Relaxed surfaces of Mn5GeB2 (I4/mcm)

Miller indices refer to the conventional cell with roughly a = 5.6 Å, c = 10.5 Å. A slab's termination, or an adsorbate's site, needn't be the most stable one. Unless it was free, the lattice is the bulk crystal's, which may come from another functional.

A (105) slab (24 B, 12 Ge and 60 Mn atoms, net moment 138.5 μB), relaxed in r2SCAN with the first 39 atoms held:
96
Lattice="5.6445 0 0 -2.8223 15.1023 0 0 0 27.8266" pbc="T T F"
Mn -1.859 11.421 11.481
Ge 2.822 7.429 11.637
Mn 3.785 3.438 11.793
B 0.667 14.286 11.902
Mn 0.963 2.601 12.112
Mn 2.822 13.662 12.14
Mn 1.859 9.621 12.168
B -0.667 13.038 12.378
Mn -0.963 8.784 12.487
Ge 0 4.792 12.643
Mn 4.681 0.801 12.798
B 2.155 11.649 12.908
Mn 0 11.025 13.145
Mn -0.963 15.066 13.118
Mn 0.963 6.984 13.173
B 3.49 10.401 13.383
Mn 3.785 6.147 13.492
Ge 2.822 2.155 13.648
Mn 0.963 13.266 13.804
B 0.667 9.012 13.913
Mn -1.859 12.429 14.123
Mn 1.859 4.347 14.179
Mn 2.822 8.388 14.151
B -0.667 7.764 14.389
Mn 4.681 3.51 14.498
Ge 2.822 14.621 14.654
Mn 1.859 10.629 14.809
B 2.155 6.374 14.919
Mn -0.963 9.792 15.129
Mn 0.963 1.71 15.184
Mn 0 5.751 15.156
B 3.49 5.127 15.394
Mn 3.785 0.873 15.503
Ge 0 11.984 15.659
Mn 0.963 7.992 15.815
B 0.667 3.737 15.924
Mn 3.785 7.155 16.134
Mn 2.822 3.114 16.162
Mn -0.963 14.175 16.19
Mn 3.853 7.55 7.162
Mn 1.038 6.803 7.47
B 3.527 9.614 7.919
Mn 0.053 9.126 7.992
Mn 4.676 4.976 8.145
B 2.26 8.479 8.278
Mn 1.821 4.233 8.443
Mn -1.098 11.324 8.717
B -0.649 7.007 8.928
Mn 2.834 6.426 9.132
Mn 3.825 2.361 9.152
Mn 2.008 10.47 9.175
Mn 1.007 1.597 9.427
B 0.675 5.824 9.411
Ge 2.714 12.818 9.436
Mn 3.865 8.634 9.81
B 3.489 4.433 9.903
Mn 0.008 3.81 10.125
Mn 0.987 7.871 10.07
Mn 1.806 14.914 10.209
B 2.162 3.202 10.382
Mn -0.974 14.082 10.418
Ge 0.028 10.096 10.615
Mn -0.96 6.051 10.802
B 4.993 1.824 10.913
Mn 2.815 1.198 11.138
Mn 1.875 5.219 11.127
Mn 0.986 12.273 11.178
B 0.677 0.576 11.379
B 4.988 2.496 16.391
Mn 1.863 13.355 16.512
Ge 2.848 9.329 16.72
B 2.166 1.098 16.929
Mn 1.813 5.346 16.851
Mn 4.638 4.514 17.095
Mn 0.007 0.487 17.159
Mn -1.837 11.539 17.227
B 0.664 14.978 17.402
Mn 1.05 10.784 17.464
Mn 0.999 2.697 17.836
Ge -0.1 6.616 17.797
B -2.149 13.576 17.935
Mn -0.768 8.948 18.037
Mn 3.819 1.924 18.136
Mn 0.02 12.97 18.172
B 2.197 12.363 18.419
Mn 1.736 8.029 18.562
Ge 2.832 4.096 18.697
Mn 1.84 0.074 18.853
B -0.59 10.939 18.95
Mn 1.841 14.405 19.125
B 0.731 9.813 19.343
Mn 2.921 10.184 19.494
Ge 0.004 1.457 19.702
Mn -1.801 12.59 19.87
Mn 1.014 11.792 20.154
Ge 0.068 13.968 20.759
